Relaxed structures: Li2MgCdBi2

In Li2MgCdBi2, one Mg atom in 4 was replaced by Be or Ag. All runs used one cell of 24 atoms, in which the atoms and the lattice relaxed.

Li2MgCdBi2 (P-4m2), relaxed in r2SCAN:
{"group": "P-4m2", "cell": {"a": 4.823, "c": 6.807}, "sites": [["Bi", "2g", 0, 0.5, 0.2447], ["Cd", "1d", 0, 0, 0.5], ["Li", "1a", 0, 0, 0], ["Li", "1c", 0.5, 0.5, 0.5], ["Mg", "1b", 0.5, 0.5, 0]]}

Li2MgCdBi2 (P-4m2), relaxed in r2SCAN+D3(BJ):
{"group": "P-4m2", "cell": {"a": 4.783, "c": 6.748}, "sites": [["Bi", "2g", 0, 0.5, 0.2443], ["Cd", "1d", 0, 0, 0.5], ["Li", "1a", 0, 0, 0], ["Li", "1c", 0.5, 0.5, 0.5], ["Mg", "1b", 0.5, 0.5, 0]]}

Li2MgCdBi2 (P-4m2), relaxed in HISS:
{"group": "P-4m2", "cell": {"a": 4.809, "c": 6.788}, "sites": [["Bi", "2g", 0, 0.5, 0.2457], ["Cd", "1d", 0, 0, 0.5], ["Li", "1a", 0, 0, 0], ["Li", "1c", 0.5, 0.5, 0.5], ["Mg", "1b", 0.5, 0.5, 0]]}

Be substituting for Mg in Li2MgCdBi2 (P-4m2), 1 in 4, relaxed in r2SCAN:
{"group": "I-4m2", "cell": {"a": 9.553, "c": 13.452}, "sites": [["Be", "2a", 0, 0, 0], ["Bi", "8i", 0, 0.2369, 0.8861], ["Bi", "8i", 0, 0.2491, 0.3762], ["Cd", "8h", 0.2468, 0.2532, 0.75], ["Li", "2c", 0, 0.5, 0.25], ["Li", "2d", 0, 0.5, 0.75], ["Li", "4e", 0, 0, 0.2485], ["Li", "8g", 0.2467, 0.2467, 0.5], ["Mg", "2b", 0, 0, 0.5], ["Mg", "4f", 0, 0.5, 0.0019]]}

Be substituting for Mg in Li2MgCdBi2 (P-4m2), 1 in 4, relaxed in PBEsol:
{"group": "I-4m2", "cell": {"a": 9.497, "c": 13.355}, "sites": [["Be", "2a", 0, 0, 0], ["Bi", "8i", 0, 0.2352, 0.8868], ["Bi", "8i", 0, 0.2492, 0.375], ["Cd", "8h", 0.2457, 0.2543, 0.75], ["Li", "2c", 0, 0.5, 0.25], ["Li", "2d", 0, 0.5, 0.75], ["Li", "4e", 0, 0, 0.2491], ["Li", "8g", 0.2452, 0.2452, 0.5], ["Mg", "2b", 0, 0, 0.5], ["Mg", "4f", 0, 0.5, 0.0016]]}

Be substituting for Mg in Li2MgCdBi2 (P-4m2), 1 in 4, relaxed in r2SCAN+D3(BJ):
{"group": "I-4m2", "cell": {"a": 9.473, "c": 13.329}, "sites": [["Be", "2a", 0, 0, 0], ["Bi", "8i", 0, 0.2368, 0.8866], ["Bi", "8i", 0, 0.2491, 0.3761], ["Cd", "8h", 0.2463, 0.2537, 0.75], ["Li", "2c", 0, 0.5, 0.25], ["Li", "2d", 0, 0.5, 0.75], ["Li", "4e", 0, 0, 0.2485], ["Li", "8g", 0.2462, 0.2462, 0.5], ["Mg", "2b", 0, 0, 0.5], ["Mg", "4f", 0, 0.5, 0.0019]]}

Be substituting for Mg in Li2MgCdBi2 (P-4m2), 1 in 4, relaxed in HSE06:
{"group": "I-4m2", "cell": {"a": 9.538, "c": 13.426}, "sites": [["Be", "2a", 0, 0, 0], ["Bi", "8i", 0, 0.2357, 0.8865], ["Bi", "8i", 0, 0.2492, 0.3761], ["Cd", "8h", 0.2465, 0.2535, 0.75], ["Li", "2c", 0, 0.5, 0.25], ["Li", "2d", 0, 0.5, 0.75], ["Li", "4e", 0, 0, 0.2492], ["Li", "8g", 0.2461, 0.2461, 0.5], ["Mg", "2b", 0, 0, 0.5], ["Mg", "4f", 0, 0.5, 0.0016]]}

Be substituting for Mg in Li2MgCdBi2 (P-4m2), 1 in 4, relaxed in HISS:
{"group": "I-4m2", "cell": {"a": 9.519, "c": 13.412}, "sites": [["Be", "2a", 0, 0, 0], ["Bi", "8i", 0, 0.2363, 0.8852], ["Bi", "8i", 0, 0.2494, 0.3763], ["Cd", "8h", 0.2475, 0.2525, 0.75], ["Li", "2c", 0, 0.5, 0.25], ["Li", "2d", 0, 0.5, 0.75], ["Li", "4e", 0, 0, 0.2493], ["Li", "8g", 0.2474, 0.2474, 0.5], ["Mg", "2b", 0, 0, 0.5], ["Mg", "4f", 0, 0.5, 0.0012]]}

Ag substituting for Mg in Li2MgCdBi2 (P-4m2), 1 in 4, spin-polarized, relaxed in r2SCAN:
{"group": "I-4m2", "cell": {"a": 9.617, "c": 13.607}, "sites": [["Ag", "2a", 0, 0, 0], ["Bi", "8i", 0, 0.2494, 0.8775], ["Bi", "8i", 0, 0.2495, 0.3771], ["Cd", "8h", 0.2482, 0.2518, 0.75], ["Li", "2c", 0, 0.5, 0.25], ["Li", "2d", 0, 0.5, 0.75], ["Li", "4e", 0, 0, 0.2437], ["Li", "8g", 0.2448, 0.2448, 0], ["Mg", "2b", 0, 0, 0.5], ["Mg", "4f", 0, 0.5, 0.5005]]}

Ag substituting for Mg in Li2MgCdBi2 (P-4m2), 1 in 4, spin-polarized, relaxed in PBEsol:
{"group": "I-4m2", "cell": {"a": 9.554, "c": 13.51}, "sites": [["Ag", "2a", 0, 0, 0], ["Bi", "8i", 0, 0.2476, 0.8776], ["Bi", "8i", 0, 0.2495, 0.3762], ["Cd", "8h", 0.2479, 0.2521, 0.75], ["Li", "2c", 0, 0.5, 0.25], ["Li", "2d", 0, 0.5, 0.75], ["Li", "4e", 0, 0, 0.2442], ["Li", "8g", 0.2451, 0.2451, 0], ["Mg", "2b", 0, 0, 0.5], ["Mg", "4f", 0, 0.5, 0.5006]]}

Ag substituting for Mg in Li2MgCdBi2 (P-4m2), 1 in 4, spin-polarized, relaxed in r2SCAN+D3(BJ):
{"group": "I-4m2", "cell": {"a": 9.526, "c": 13.513}, "sites": [["Ag", "2a", 0, 0, 0], ["Bi", "8i", 0, 0.2494, 0.8777], ["Bi", "8i", 0, 0.2495, 0.3773], ["Cd", "8h", 0.2482, 0.2518, 0.75], ["Li", "2c", 0, 0.5, 0.25], ["Li", "2d", 0, 0.5, 0.75], ["Li", "4e", 0, 0, 0.2443], ["Li", "8g", 0.2449, 0.2449, 0], ["Mg", "2b", 0, 0, 0.5], ["Mg", "4f", 0, 0.5, 0.5003]]}
